Relaxed surfaces of SrSnO2 (P21/m)

Miller indices refer to the conventional cell with roughly a = 6.5 Å, b = 3.5 Å, c = 6.8 Å, beta = 103.0°. A slab's termination, or an adsorbate's site, needn't be the most stable one. Unless it was free, the lattice is the bulk crystal's, which may come from another functional.

A (001) slab (8 O, 4 Sn and 4 Sr atoms), relaxed in r2SCAN+rVV10:
16
Lattice="3.4535 0 0 0 6.5906 0 0 0 26.9019" pbc="T T F"
Sn 0.863 6.172 7.738
O 2.59 0.642 8.708
O 0.863 4.831 9.239
Sr 0.863 2.409 9.609
Sr 2.59 5.519 10.799
O 2.59 3.103 11.127
O 0.863 0.772 11.72
Sn 2.59 1.81 12.644
Sn 0.863 4.781 14.258
O 2.59 5.818 15.182
O 0.863 3.487 15.774
Sr 0.863 1.072 16.103
Sr 2.59 4.181 17.293
O 2.59 1.759 17.663
O 0.863 5.949 18.194
Sn 2.59 0.419 19.164

A (001) slab (12 O, 6 Sn and 6 Sr atoms), relaxed in r2SCAN+rVV10 with the first 10 atoms held:
24
Lattice="3.4535 0 0 0 6.5906 0 0 0 33.4788" pbc="T T F"
Sn 2.59 1.826 12.625
Sn 0.863 4.765 14.277
O 2.59 5.846 15.206
O 0.863 3.483 15.828
Sr 0.863 1.063 16.107
Sr 2.59 4.162 17.371
O 2.59 1.741 17.651
O 0.863 5.969 18.273
Sn 2.59 0.459 19.202
Sn 0.863 3.399 20.854
Sn 0.863 6.187 7.718
O 2.59 0.657 8.689
O 0.863 4.847 9.219
Sr 0.863 2.424 9.589
Sr 2.59 5.535 10.781
O 2.59 3.119 11.109
O 0.863 0.782 11.7
O 2.59 4.442 21.779
O 0.863 2.105 22.37
Sr 0.863 6.28 22.698
Sr 2.59 2.8 23.889
O 2.59 0.377 24.259
O 0.863 4.567 24.79
Sn 2.59 5.628 25.761
